Relaxed structures from a DFT study of P on N's site in GaAl7N8 (Cm)

They can include metastable forms and reference structures, such as a clean host or a free molecule. Learned potentials proposed many of the starting structures, and made any amorphous part.

A periodic cell (Al28Ga4N31P), relaxed in HSE06:
64
Lattice="-5.0094 -6.2314 -5.3961 5.0094 -6.2314 5.3961 -5.0098 -6.2314 5.3975" pbc="T T T"
Al -5.027 -7.812 -2.722
Al -2.613 -6.231 -2.086
N -4.487 -6.231 -1.86
N -4.382 -9.337 -1.837
Al -2.489 -9.333 -1.795
Al -2.489 -3.129 -1.795
Ga -5.031 -9.371 -0.017
N -1.908 -9.417 0.014
N -6.958 -9.331 -0.009
Al 0.001 -9.332 0.013
Al -4.945 -6.231 0.006
P -1.924 -6.231 -0.011
Al 0.001 -3.13 0.013
N -1.908 -3.045 0.014
Al -7.519 -10.885 0.847
N -4.402 -10.945 0.909
Al -2.513 -10.945 0.901
N 0.611 -10.874 0.902
N 0.697 -7.855 0.949
N 0.697 -4.608 0.949
N 0.611 -1.588 0.902
Al -2.6 -8.02 1.042
N -4.463 -7.808 0.956
Al -2.6 -4.442 1.042
N -6.911 -14.047 2.617
N -6.911 -10.878 2.617
Al -5.008 -14.003 2.692
N -1.902 -14.033 2.686
Al -5.008 -10.922 2.692
N -1.902 -10.892 2.686
Al -0.018 -10.882 2.674
Al -5.034 -7.797 2.739
Al 0.008 -7.799 2.696
Al 0.008 -4.663 2.696
N -1.902 -7.846 2.767
N -1.902 -4.616 2.767
N -4.299 -12.463 3.513
N -4.434 -15.557 3.607
Al -2.53 -15.538 3.626
Al -2.422 -12.462 3.582
N -4.434 -9.368 3.607
Al -2.53 -9.387 3.626
N 0.628 -9.356 3.56
N -4.385 -6.231 3.555
Al -2.489 -6.231 3.576
N 0.574 -6.231 3.59
Al 2.481 -6.231 3.601
Ga -4.737 -12.463 5.395
N -1.871 -12.462 5.407
N -1.949 -9.363 5.387
Ga -0.021 -9.322 5.379
N -1.917 -6.231 5.38
Al -0.014 -6.231 5.388
N 3.057 -6.231 5.389
Al -2.51 -7.808 6.243
Al -2.437 -14.027 6.333
Al -2.437 -10.898 6.333
N 0.607 -7.748 6.306
Al 2.497 -7.749 6.297
N 0.547 -10.886 6.353
N -1.903 -14.015 8.136
N -1.903 -10.91 8.136
Al -0.024 -10.897 8.135
Ga -0.006 -12.462 10.785

A periodic cell (Al28Ga4N31P, charge -1, net moment 1 μB), relaxed in HSE06:
64
Lattice="-5.0094 -6.2314 -5.3961 5.0094 -6.2314 5.3961 -5.0098 -6.2314 5.3975" pbc="T T T"
Al -5.009 -7.805 -2.716
Al -2.575 -6.244 -2.051
N -4.447 -6.239 -1.857
N -4.363 -9.335 -1.835
Al -2.462 -9.332 -1.816
Al -2.469 -3.124 -1.783
N -1.83 -9.429 -0.067
N -1.957 -12.426 0.02
Ga -0.013 -12.444 -0.001
Ga -5.015 -9.368 -0.004
N -6.948 -9.332 -0.007
Al -4.942 -6.22 -0.003
Al 0 -3.125 0.027
N -1.906 -3.046 0.029
P -1.955 -6.327 0.051
N -4.432 -10.969 0.9
Al -7.497 -10.888 0.86
N 0.641 -10.869 0.903
N 0.728 -7.852 0.944
N -4.507 -7.776 0.946
N 0.692 -4.611 0.948
N 0.613 -1.579 0.905
Al -2.527 -10.848 0.957
Al -2.585 -4.466 1.028
Al -2.64 -8.184 1.133
N -6.894 -14.046 2.591
N -6.901 -10.883 2.639
Al -4.994 -14.004 2.68
N -1.886 -14.036 2.69
N -1.836 -10.955 2.721
Al -4.998 -10.911 2.691
Al 0.019 -10.893 2.679
Al -5.027 -7.798 2.738
Al 0.042 -7.784 2.698
Al 0.023 -4.662 2.701
N -1.826 -7.784 2.811
N -1.885 -4.61 2.762
N -4.3 -12.461 3.514
Al -2.548 -9.384 3.507
N -4.398 -15.555 3.586
Al -2.507 -15.54 3.622
Al -2.415 -12.475 3.591
N -4.472 -9.367 3.637
N 0.655 -9.355 3.556
N -4.377 -6.224 3.557
Al -2.471 -6.22 3.579
N 0.61 -6.216 3.593
Al 2.504 -6.207 3.619
N -1.966 -9.362 5.337
Al -4.974 -15.561 5.393
Ga -4.767 -12.468 5.397
N -1.869 -12.46 5.405
Ga -0.037 -9.321 5.358
N -1.912 -6.224 5.383
Al -0.01 -6.24 5.377
Al -2.507 -7.811 6.217
Al -2.41 -14.019 6.338
Al -2.44 -10.89 6.302
N 0.554 -10.875 6.339
N 0.613 -7.754 6.295
Al 2.504 -7.734 6.3
N -1.889 -10.908 8.102
Al -0.011 -10.892 8.121
N -1.898 -14.004 8.152

A periodic cell (Al28Ga4N31P, charge +1, net moment 1 μB), relaxed in HSE06:
64
Lattice="-5.0094 -6.2314 -5.3961 5.0094 -6.2314 5.3961 -5.0098 -6.2314 5.3975" pbc="T T T"
Al -5.02 -7.813 -2.719
Al -2.594 -6.232 -2.123
N -4.381 -9.339 -1.837
Al -2.49 -9.338 -1.798
N -4.462 -6.231 -1.838
Al -2.49 -3.124 -1.798
Ga -5.023 -9.368 -0.019
N -1.905 -9.424 0.01
Al -0.004 -9.353 0.003
N -6.957 -9.322 -0.002
Al -4.982 -6.232 0.005
P -1.953 -6.232 -0.005
Al -0.003 -3.109 0.003
N -1.904 -3.039 0.009
Al -7.517 -10.884 0.845
Al -2.51 -10.953 0.896
N -4.399 -10.941 0.91
N 0.615 -10.876 0.907
N -4.438 -7.79 0.944
N 0.657 -7.848 0.942
N 0.658 -4.613 0.943
N 0.615 -1.586 0.907
Al -2.582 -8.058 1.064
Al -2.579 -4.404 1.065
N -6.909 -14.053 2.617
N -6.909 -10.873 2.618
Al -5.013 -14.021 2.682
N -1.903 -14.026 2.688
Al -5.013 -10.904 2.682
N -1.903 -10.9 2.688
Al -0.011 -10.881 2.677
Al -5.025 -7.79 2.736
Al 0.001 -7.797 2.715
Al 0.002 -4.665 2.716
N -1.901 -7.847 2.777
N -1.901 -4.615 2.777
N -4.34 -12.463 3.521
N -4.43 -15.562 3.603
Al -2.527 -15.534 3.633
Al -2.429 -12.463 3.567
N -4.43 -9.364 3.604
Al -2.527 -9.392 3.633
N 0.628 -9.355 3.559
N -4.384 -6.231 3.558
Al -2.492 -6.231 3.587
N 0.579 -6.231 3.59
Al 2.486 -6.231 3.6
Ga -4.619 -12.461 5.395
N -1.912 -12.463 5.406
N -1.946 -9.372 5.394
Ga -0.012 -9.326 5.377
N -1.912 -6.231 5.385
Al -0.01 -6.231 5.391
N 3.062 -6.231 5.384
Al -2.507 -7.81 6.241
Al -2.443 -14.037 6.34
Al -2.443 -10.888 6.341
N 0.573 -10.905 6.339
N 0.611 -7.753 6.306
Al 2.499 -7.741 6.293
N -1.901 -14.015 8.125
N -1.901 -10.91 8.125
Al -0.015 -10.905 8.132
Ga -0.003 -12.463 10.787

A periodic cell (Al28Ga4N31P, charge -2), relaxed in HSE06:
64
Lattice="-5.0094 -6.2314 -5.3961 5.0094 -6.2314 5.3961 -5.0098 -6.2314 5.3975" pbc="T T T"
Al -5.003 -7.803 -2.708
Al -2.553 -6.254 -2.035
N -4.418 -6.25 -1.851
N -4.358 -9.336 -1.833
Al -2.451 -9.334 -1.832
Al -2.454 -3.12 -1.772
N -1.782 -9.426 -0.13
N -1.969 -12.396 0.042
Ga -0.032 -12.428 0.008
Ga -4.998 -9.368 0.015
N -6.943 -9.334 -0.005
Al -4.956 -6.209 -0.011
Al -0.015 -3.122 0.045
N -1.919 -3.041 0.048
P -1.97 -6.363 0.079
N -4.48 -11.004 0.888
Al -7.482 -10.89 0.867
N 0.659 -10.865 0.905
N 0.744 -7.852 0.941
N -4.547 -7.745 0.936
N 0.604 -1.573 0.911
Al -2.561 -10.742 1.031
N 0.682 -4.613 0.953
Al -2.589 -4.474 1.025
Al -2.662 -8.259 1.175
N -6.891 -14.047 2.569
Al -4.993 -14.007 2.671
N -1.881 -14.045 2.694
N -6.903 -10.887 2.651
Al -4.995 -10.9 2.686
Al 0.044 -10.906 2.684
Al -5.021 -7.804 2.738
Al 0.057 -7.777 2.697
Al 0.026 -4.665 2.708
N -1.779 -11.021 2.76
N -1.782 -7.737 2.836
N -1.881 -4.608 2.761
Al -2.579 -9.396 3.38
N -4.306 -12.464 3.513
N -4.377 -15.556 3.569
Al -2.495 -15.544 3.622
Al -2.417 -12.491 3.601
N 0.671 -9.355 3.553
N -4.382 -6.22 3.56
Al -2.47 -6.215 3.581
N 0.63 -6.209 3.593
Al 2.515 -6.19 3.635
N -4.524 -9.369 3.671
N -1.988 -9.363 5.298
Ga -0.06 -9.321 5.339
Al -4.958 -15.561 5.38
Ga -4.782 -12.473 5.401
N -1.881 -12.46 5.408
Al -0.023 -6.257 5.363
N -1.924 -6.225 5.384
Al -2.517 -7.818 6.194
Al -2.394 -14.017 6.346
Al -2.451 -10.882 6.278
N 0.549 -10.869 6.329
N 0.608 -7.762 6.286
Al 2.5 -7.715 6.304
N -1.888 -10.909 8.076
Al -0.012 -10.891 8.113
N -1.898 -13.995 8.165

A periodic cell (Al28Ga4N31P, charge +3, net moment 3 μB), relaxed in HSE06:
64
Lattice="-5.0094 -6.2314 -5.3961 5.0094 -6.2314 5.3961 -5.0098 -6.2314 5.3975" pbc="T T T"
Al -5.035 -7.833 -2.72
Al -2.676 -6.231 -2.237
N -4.388 -9.345 -1.84
Al -2.505 -9.349 -1.806
N -4.473 -6.231 -1.826
N -6.918 -12.462 0.004
Ga -5.027 -9.377 -0.033
N -1.899 -9.386 -0.001
N -6.952 -9.328 0.002
P -1.88 -6.231 -0.011
N -1.899 -3.076 -0.001
Al -7.516 -10.883 0.843
Al -2.514 -10.963 0.895
N -4.397 -10.932 0.913
N 0.62 -10.878 0.917
N -4.441 -7.774 0.934
N 0.652 -7.849 0.939
N 0.652 -4.613 0.939
N 0.62 -1.584 0.917
Al -2.653 -8.149 1.118
Al -2.653 -4.313 1.118
N -6.908 -14.039 2.659
Al -5.001 -14.027 2.686
N -1.909 -14.036 2.681
N -6.908 -10.886 2.659
Al -5.001 -10.898 2.686
N -1.909 -10.888 2.681
Al -0.025 -10.86 2.676
N -1.899 -7.821 2.748
Al 0.012 -7.787 2.714
Al 0.011 -4.675 2.714
N -1.899 -4.641 2.748
Al -5.035 -7.778 2.75
N -4.345 -12.462 3.516
N -4.423 -15.571 3.598
Al -2.526 -15.535 3.641
Al -2.425 -12.462 3.551
N -4.423 -9.354 3.598
Al -2.526 -9.39 3.642
N 0.622 -9.348 3.556
Al 2.504 -9.344 3.591
N -4.383 -6.231 3.565
Al -2.502 -6.231 3.606
N 0.578 -6.231 3.592
Al 2.481 -6.231 3.594
Al -4.995 -15.588 5.396
Ga -4.519 -12.462 5.391
N -1.935 -12.463 5.4
Al -0.01 -12.462 5.398
N -1.943 -9.365 5.398
Al -4.995 -9.337 5.396
Ga -0.018 -9.316 5.363
Ga -5.006 -6.231 5.395
Al -0.004 -6.231 5.392
N 3.072 -6.231 5.375
Al -2.507 -7.81 6.239
Al -2.438 -14.044 6.344
Al -2.438 -10.881 6.344
N 0.569 -10.92 6.331
N 0.613 -7.761 6.309
Al 2.495 -7.731 6.291
N -1.903 -14.018 8.125
N -1.903 -10.907 8.125
Al -0.025 -10.916 8.146

A periodic cell (Al28Ga4N31P, charge +6), relaxed in DD-RSH-CAM:
64
Lattice="-5.0094 -6.2314 -5.3961 5.0094 -6.2314 5.3961 -5.0098 -6.2314 5.3975" pbc="T T T"
Al -3.544 -6.232 -3.138
Al -5.181 -8.001 -2.655
N -4.376 -9.376 -1.794
N -4.86 -6.229 -1.844
Al -2.506 -9.336 -1.732
Al -2.505 -3.119 -1.732
P -1.59 -6.228 -1.577
N -6.902 -12.459 0.032
Al -4.984 -12.46 0.009
N -1.954 -12.459 0.024
N -1.865 -9.362 0.043
N -6.92 -9.313 0.016
Ga -4.984 -9.334 0.014
N -1.865 -3.093 0.043
Al 0.037 -9.364 0.058
Al -4.983 -6.229 0.073
Al 0.038 -3.092 0.058
Al -7.37 -10.855 0.813
N -4.423 -10.93 0.945
Al -2.538 -10.93 0.901
N -4.365 -7.742 0.947
N 0.656 -7.869 0.982
N 0.656 -4.588 0.982
N 0.727 -10.987 1.083
Al -2.552 -8.012 1.063
Al -2.551 -4.445 1.063
N 0.727 -1.471 1.083
Al -4.871 -14.097 2.701
N -2.022 -14.074 2.708
Al -4.878 -10.822 2.701
N -2.019 -10.845 2.708
Al -0.169 -10.688 2.741
N -1.882 -7.786 2.742
N -1.883 -4.67 2.742
N -7.006 -13.794 2.805
N -7 -11.121 2.805
Al -5.01 -7.766 2.752
Al 0.024 -7.752 2.752
Al 0.024 -4.705 2.752
Al -1.896 -12.459 3.597
N 0.634 -9.312 3.601
N -4.376 -6.228 3.599
Al -2.494 -6.228 3.608
N 0.616 -6.228 3.63
Al 2.507 -6.228 3.61
N -4.427 -15.603 3.662
Al -2.544 -15.601 3.654
N -4.906 -12.46 3.661
N -4.427 -9.317 3.661
Al -2.544 -9.319 3.653
N -1.911 -9.375 5.412
Ga 0.026 -9.354 5.41
Ga 4.965 -6.228 5.367
Ga -4.367 -12.46 5.498
N -2.014 -12.459 5.459
Al -2.36 -7.833 6.208
N 0.645 -10.946 6.343
N 0.586 -7.759 6.34
Al 2.471 -7.758 6.296
Al -2.446 -14.073 6.396
Al -2.446 -10.846 6.396
Al -0.001 -10.922 8.148
N -1.877 -14.059 8.155
N -1.877 -10.86 8.155

A periodic cell (Al28Ga4N31P, charge +5, net moment 1 μB), relaxed in DD-RSH-CAM:
64
Lattice="-5.0094 -6.2314 -5.3961 5.0094 -6.2314 5.3961 -5.0098 -6.2314 5.3975" pbc="T T T"
Al -3.558 -6.228 -3.244
Al -5.168 -7.987 -2.647
N -4.807 -6.228 -1.882
N -4.362 -9.36 -1.779
Al -2.491 -9.343 -1.74
P -1.667 -6.229 -1.686
Al -2.491 -3.113 -1.74
Al -4.981 -12.46 0.031
N -1.962 -12.46 0.031
N -6.914 -9.276 0.013
Ga -4.963 -9.306 0.036
N -1.857 -9.336 0.046
N -1.857 -3.121 0.046
N -6.913 -12.46 0.055
Al 0.04 -9.36 0.06
Al -4.938 -6.228 0.06
Al 0.04 -3.097 0.059
Ga 0.116 -6.228 0.265
Al -7.36 -10.82 0.8
Al -2.534 -10.908 0.906
N -4.418 -10.925 0.954
N 0.651 -7.869 1.007
N -4.313 -7.734 0.952
N 0.65 -4.588 1.007
N 0.716 -10.98 1.059
Al -2.467 -7.889 1.051
Al -2.467 -4.568 1.051
N 0.716 -1.476 1.059
Al -4.901 -14.087 2.711
N -2.009 -14.062 2.712
N -6.982 -13.848 2.72
N -6.983 -11.073 2.72
N -2.01 -10.857 2.712
Al -4.902 -10.833 2.711
Al -0.159 -10.7 2.749
Al -4.996 -7.767 2.732
N -1.871 -7.805 2.794
Al 0.028 -7.77 2.789
N -1.871 -4.651 2.794
Al 0.029 -4.687 2.79
Al -1.907 -12.46 3.63
N 0.647 -9.328 3.617
N -4.369 -6.228 3.589
Al -2.483 -6.228 3.621
N 0.617 -6.228 3.649
Al 2.51 -6.228 3.612
N -4.43 -15.597 3.661
Al -2.545 -15.585 3.652
N -4.977 -12.46 3.696
N -4.431 -9.323 3.66
Al -2.545 -9.334 3.652
Ga 4.949 -6.228 5.341
N -1.905 -9.411 5.41
Ga 0.046 -9.382 5.432
N -1.87 -12.46 5.47
Al -2.351 -7.868 6.196
N 0.696 -10.954 6.348
N 0.591 -7.763 6.35
Al 2.476 -7.78 6.302
Al -2.462 -14.005 6.363
Al -2.462 -10.914 6.364
N -1.874 -14.046 8.142
N -1.874 -10.873 8.142
Al 0.013 -10.921 8.128

A periodic cell (Al28Ga4N31P, charge +4), relaxed in DD-RSH-CAM:
64
Lattice="-5.0094 -6.2314 -5.3961 5.0094 -6.2314 5.3961 -5.0098 -6.2314 5.3975" pbc="T T T"
Al -5.038 -7.912 -2.74
Al -3.002 -5.929 -2.286
N -4.392 -9.372 -1.82
N -4.768 -6.187 -1.834
Al -2.534 -9.426 -1.719
P -1.494 -6.775 -0.974
N -6.919 -9.315 -0.056
Al -5.023 -12.452 0.01
Ga -0.028 -12.462 0.002
N -6.924 -12.444 -0.001
N -1.914 -9.484 0.046
Ga -4.994 -9.374 0.008
Al -0.001 -9.35 0.008
N -1.907 -3.108 -0.007
Al 0.007 -3.122 0.006
Al -4.993 -6.233 0.093
Al -7.526 -10.84 0.776
Al -2.569 -10.988 0.935
N 0.608 -10.882 0.921
N -4.346 -7.754 0.92
N 0.626 -1.584 0.936
N -4.441 -10.96 0.978
Al -2.493 -8.028 0.997
N 0.706 -7.888 0.983
N 0.671 -4.598 0.967
Al -2.597 -4.423 1.03
N -7.015 -10.752 2.551
Al -0.122 -10.704 2.614
Al -4.969 -14.081 2.686
N -1.924 -14.047 2.676
N -1.969 -10.86 2.714
Al -5.14 -10.849 2.705
Al -4.983 -7.775 2.741
N -1.89 -7.805 2.713
Al 0.014 -7.754 2.726
N -1.899 -4.671 2.69
Al 0.006 -4.693 2.718
N -6.985 -13.935 2.928
N -4.417 -15.573 3.612
Al -2.517 -15.559 3.603
Al -1.842 -12.457 3.578
N -4.443 -9.36 3.616
Al -2.561 -9.341 3.639
N 0.607 -9.314 3.581
Al 2.494 -9.28 3.587
N -4.371 -6.23 3.582
Al -2.495 -6.237 3.585
N 0.597 -6.221 3.617
Al 2.503 -6.224 3.608
N -4.986 -12.485 3.766
N -2.005 -12.449 5.444
N -1.943 -9.302 5.432
Ga -0.015 -9.315 5.386
N 3.042 -6.253 5.405
Ga -4.199 -12.471 5.498
Al -2.53 -7.744 6.237
N 0.604 -10.929 6.328
Al 2.485 -7.764 6.289
N 0.589 -7.746 6.346
Al -2.415 -14.122 6.384
Al -2.436 -10.793 6.395
N -1.854 -13.987 8.13
N -1.869 -10.888 8.142
Al 0.008 -10.921 8.153

A periodic cell (Al28Ga4N31P, charge +3, net moment 1 μB), relaxed in DD-RSH-CAM:
64
Lattice="-5.0094 -6.2314 -5.3961 5.0094 -6.2314 5.3961 -5.0098 -6.2314 5.3975" pbc="T T T"
Al -5.025 -7.93 -2.776
Al -2.838 -6.228 -2.261
N -4.703 -6.228 -1.851
N -4.395 -9.375 -1.814
Al -2.525 -9.36 -1.804
P -1.567 -6.228 -0.46
Al -5.032 -12.46 0.016
N -1.981 -12.459 -0.001
Ga -5.003 -9.381 0.002
N -1.91 -9.372 -0.003
N -6.929 -9.336 -0.039
N -1.91 -3.084 -0.003
Al -4.959 -6.229 0.075
Al -7.546 -10.878 0.786
Al -2.545 -10.943 0.91
N 0.593 -10.868 0.876
N -4.375 -7.758 0.931
N 0.593 -1.589 0.877
N -4.432 -10.961 0.991
Al -2.532 -7.992 1.027
N 0.719 -7.888 0.989
N 0.718 -4.568 0.989
Al -2.532 -4.464 1.027
N -7.06 -14.071 2.579
N -7.06 -10.848 2.579
Al -0.015 -10.758 2.62
Al -5.177 -14.048 2.711
N -1.906 -14.047 2.674
Al -5.177 -10.871 2.711
N -1.905 -10.872 2.674
Al -4.99 -7.784 2.749
N -1.9 -7.813 2.728
Al 0.007 -7.766 2.726
Al 0.007 -4.69 2.726
N -1.9 -4.643 2.727
N -4.441 -15.53 3.598
Al -2.539 -15.538 3.606
Al -1.786 -12.46 3.559
N -4.441 -9.39 3.598
Al -2.539 -9.381 3.606
N 0.614 -9.313 3.582
Al 2.484 -9.328 3.593
N -4.373 -6.228 3.565
Al -2.492 -6.228 3.586
N 0.593 -6.228 3.616
Al 2.5 -6.228 3.599
N -5.14 -12.459 3.913
Al -5.006 -15.56 5.392
N -1.983 -12.46 5.43
Al -5.006 -9.359 5.392
N -1.919 -9.352 5.357
Ga 0.007 -9.307 5.398
N -1.923 -6.228 5.375
Ga 4.97 -6.228 5.379
Ga -4.156 -12.46 5.532
Al -2.537 -7.81 6.182
N 0.634 -10.93 6.327
Al 2.463 -7.744 6.306
Al -2.402 -14.134 6.388
Al -2.402 -10.785 6.388
N 0.576 -7.727 6.388
N -1.857 -14.018 8.141
N -1.857 -10.901 8.141
Al 0.019 -10.904 8.145

A periodic cell (Al28Ga4N31P, charge +2, net moment 2 μB), relaxed in DD-RSH-CAM:
64
Lattice="-5.0094 -6.2314 -5.3961 5.0094 -6.2314 5.3961 -5.0098 -6.2314 5.3975" pbc="T T T"
Al -5.028 -7.821 -2.727
Al -2.626 -6.231 -2.18
N -4.384 -9.34 -1.844
Al -2.501 -9.331 -1.811
N -4.475 -6.231 -1.848
Al -2.501 -3.131 -1.811
P -1.929 -6.231 -0.056
N -6.922 -12.462 0.003
Ga -5.022 -9.369 -0.028
N -1.906 -9.36 0.009
N -6.953 -9.318 0.002
Al -5.006 -6.231 -0.01
N -1.906 -3.102 0.009
Al -7.518 -10.877 0.84
N -4.394 -10.935 0.908
Al -2.514 -10.949 0.894
N 0.613 -10.869 0.904
N -4.435 -7.772 0.941
N 0.656 -7.846 0.944
N 0.656 -4.616 0.944
N 0.613 -1.593 0.904
Al -2.626 -8.087 1.137
Al -2.626 -4.375 1.137
N -6.912 -14.049 2.617
N -6.912 -10.876 2.617
Al -5.012 -14.022 2.678
N -1.907 -14.035 2.679
Al -5.012 -10.903 2.677
N -1.907 -10.89 2.679
Al -0.019 -10.872 2.669
Al -5.034 -7.782 2.747
Al 0.005 -7.792 2.718
Al 0.005 -4.67 2.718
N -1.901 -7.839 2.789
N -1.901 -4.623 2.789
N -4.337 -12.462 3.51
Al -2.425 -12.462 3.545
N -4.429 -15.564 3.598
Al -2.527 -15.529 3.645
N -4.429 -9.361 3.598
Al -2.527 -9.396 3.646
N 0.625 -9.354 3.552
N -4.383 -6.231 3.56
Al -2.497 -6.231 3.61
N 0.577 -6.231 3.593
Al 2.479 -6.231 3.6
Al -5.001 -15.576 5.398
Ga -4.54 -12.462 5.388
N -1.932 -12.462 5.4
N -1.943 -9.375 5.399
Al -5.001 -9.349 5.398
Ga -0.012 -9.325 5.368
Ga -5.008 -6.231 5.393
Al -0.008 -6.231 5.393
N 3.064 -6.231 5.381
Al -2.508 -7.816 6.236
Al -2.44 -14.043 6.349
Al -2.44 -10.882 6.349
N 0.575 -10.922 6.337
N 0.615 -7.758 6.304
Al 2.496 -7.744 6.29
N -1.904 -14.018 8.133
N -1.904 -10.907 8.133
Al -0.025 -10.912 8.144

A periodic cell (Al28Ga4N31P), relaxed in DD-RSH-CAM:
64
Lattice="-5.0094 -6.2314 -5.3961 5.0094 -6.2314 5.3961 -5.0098 -6.2314 5.3975" pbc="T T T"
Al -5.028 -7.812 -2.723
Al -2.614 -6.231 -2.088
N -4.487 -6.231 -1.862
N -4.382 -9.337 -1.839
Al -2.49 -9.333 -1.796
Al -2.49 -3.129 -1.795
Ga -5.03 -9.371 -0.017
N -1.91 -9.418 0.016
N -6.959 -9.331 -0.009
Al 0 -9.332 0.014
Al -4.946 -6.231 0.007
P -1.922 -6.231 -0.011
Al 0 -3.13 0.014
N -1.91 -3.043 0.016
Al -7.52 -10.884 0.847
N -4.402 -10.947 0.91
Al -2.513 -10.946 0.9
N 0.611 -10.872 0.903
N 0.611 -1.59 0.903
Al -2.601 -8.022 1.044
N 0.7 -7.857 0.95
N -4.462 -7.808 0.958
N 0.7 -4.605 0.95
Al -2.601 -4.44 1.044
N -6.912 -14.046 2.615
N -6.912 -10.879 2.615
Al -5.008 -14.002 2.692
N -1.902 -14.033 2.686
Al -5.008 -10.923 2.692
N -1.902 -10.892 2.686
Al -0.018 -10.881 2.673
Al -5.034 -7.797 2.738
Al 0.008 -7.799 2.696
Al 0.008 -4.663 2.696
N -1.903 -7.847 2.767
N -1.903 -4.615 2.767
N -4.296 -12.463 3.51
N -4.434 -15.556 3.607
Al -2.53 -15.538 3.627
Al -2.421 -12.462 3.578
N -4.434 -9.369 3.607
Al -2.53 -9.387 3.627
N 0.628 -9.356 3.558
N -4.386 -6.231 3.553
Al -2.49 -6.231 3.575
N 0.574 -6.231 3.59
Al 2.481 -6.231 3.602
Ga -4.724 -12.463 5.395
N -1.875 -12.462 5.408
N -1.95 -9.363 5.387
Ga -0.021 -9.322 5.38
N -1.918 -6.231 5.38
Al -0.014 -6.231 5.389
N 3.055 -6.231 5.389
Al -2.511 -7.81 6.243
Al -2.437 -14.03 6.334
Al -2.437 -10.895 6.335
N 0.607 -7.747 6.307
Al 2.496 -7.747 6.297
N 0.547 -10.886 6.354
N -1.903 -14.015 8.136
N -1.903 -10.909 8.136
Al -0.025 -10.897 8.134
Ga -0.005 -12.462 10.786

A periodic cell (Al28Ga4N31P, charge -1, net moment 1 μB), relaxed in DD-RSH-CAM:
64
Lattice="-5.0094 -6.2314 -5.3961 5.0094 -6.2314 5.3961 -5.0098 -6.2314 5.3975" pbc="T T T"
Al -5.009 -7.806 -2.717
Al -2.578 -6.244 -2.055
N -4.448 -6.238 -1.859
N -4.363 -9.335 -1.837
Al -2.462 -9.333 -1.815
Al -2.47 -3.124 -1.784
N -1.832 -9.43 -0.065
N -1.958 -12.428 0.02
Ga -0.011 -12.444 -0.001
Ga -5.014 -9.368 -0.003
N -6.949 -9.333 -0.007
P -1.952 -6.324 0.049
Al -4.944 -6.22 -0.001
Al 0 -3.125 0.027
N -1.908 -3.045 0.03
N -4.432 -10.971 0.901
Al -7.498 -10.886 0.859
N 0.641 -10.868 0.904
N 0.729 -7.855 0.946
N -4.507 -7.775 0.947
N 0.695 -4.608 0.95
N 0.614 -1.581 0.906
Al -2.528 -10.851 0.955
Al -2.587 -4.463 1.031
Al -2.639 -8.181 1.133
N -6.895 -14.045 2.591
N -6.902 -10.884 2.636
Al -4.994 -14.003 2.68
N -1.885 -14.037 2.69
N -1.836 -10.953 2.72
Al -4.998 -10.911 2.69
Al 0.017 -10.893 2.679
Al -5.028 -7.798 2.737
Al 0.041 -7.784 2.698
Al 0.023 -4.662 2.7
N -1.828 -7.786 2.812
N -1.886 -4.608 2.763
N -4.296 -12.461 3.511
Al -2.547 -9.383 3.51
N -4.399 -15.555 3.586
Al -2.507 -15.54 3.623
Al -2.413 -12.474 3.588
N -4.472 -9.367 3.637
N 0.654 -9.355 3.554
N -4.377 -6.225 3.555
Al -2.471 -6.22 3.578
N 0.61 -6.216 3.593
Al 2.504 -6.208 3.619
N -1.967 -9.362 5.339
Al -4.975 -15.561 5.394
Ga -4.752 -12.468 5.397
N -1.873 -12.46 5.405
Ga -0.035 -9.321 5.359
N -1.914 -6.224 5.383
Al -0.01 -6.24 5.378
Al -2.508 -7.812 6.218
Al -2.411 -14.022 6.339
Al -2.44 -10.887 6.304
N 0.555 -10.876 6.341
N 0.614 -7.752 6.296
Al 2.504 -7.733 6.3
N -1.888 -10.908 8.104
Al -0.011 -10.893 8.121
N -1.897 -14.005 8.152

A periodic cell (Al28Ga4N31P, charge -2), relaxed in DD-RSH-CAM:
64
Lattice="-5.0094 -6.2314 -5.3961 5.0094 -6.2314 5.3961 -5.0098 -6.2314 5.3975" pbc="T T T"
Al -5.003 -7.804 -2.709
Al -2.557 -6.253 -2.039
N -4.421 -6.25 -1.853
N -4.357 -9.337 -1.835
Al -2.45 -9.335 -1.832
Al -2.456 -3.12 -1.773
N -1.784 -9.428 -0.129
N -1.969 -12.4 0.04
Ga -0.029 -12.429 0.008
Ga -4.998 -9.368 0.015
N -6.945 -9.334 -0.005
Al -4.958 -6.21 -0.009
Al -0.015 -3.122 0.044
N -1.921 -3.041 0.048
P -1.966 -6.359 0.076
N -4.479 -11.004 0.89
Al -7.485 -10.889 0.866
N 0.658 -10.864 0.906
N 0.745 -7.855 0.943
N -4.547 -7.745 0.938
N 0.605 -1.575 0.912
Al -2.56 -10.745 1.028
N 0.685 -4.61 0.955
Al -2.591 -4.471 1.028
Al -2.661 -8.256 1.175
N -6.891 -14.046 2.57
N -6.904 -10.887 2.648
Al -4.993 -14.006 2.67
N -1.881 -14.045 2.694
Al -4.996 -10.9 2.685
Al 0.042 -10.906 2.684
Al -5.023 -7.804 2.737
Al 0.056 -7.777 2.698
Al 0.027 -4.664 2.707
N -1.781 -11.018 2.759
N -1.783 -7.738 2.836
N -1.882 -4.606 2.762
Al -2.578 -9.394 3.385
N -4.301 -12.463 3.51
N -4.377 -15.555 3.569
Al -2.495 -15.543 3.623
Al -2.414 -12.49 3.598
N 0.67 -9.355 3.551
N -4.381 -6.22 3.558
Al -2.469 -6.215 3.582
N 0.629 -6.209 3.593
Al 2.514 -6.192 3.635
N -4.525 -9.369 3.67
N -1.987 -9.363 5.303
Ga -0.058 -9.321 5.34
Al -4.959 -15.562 5.38
Ga -4.767 -12.473 5.4
N -1.886 -12.46 5.408
Al -0.023 -6.255 5.365
N -1.925 -6.225 5.385
Al -2.517 -7.819 6.195
Al -2.396 -14.02 6.345
Al -2.45 -10.88 6.281
N 0.549 -10.87 6.331
N 0.609 -7.759 6.287
Al 2.499 -7.715 6.304
N -1.887 -10.91 8.078
Al -0.012 -10.892 8.113
N -1.898 -13.997 8.164
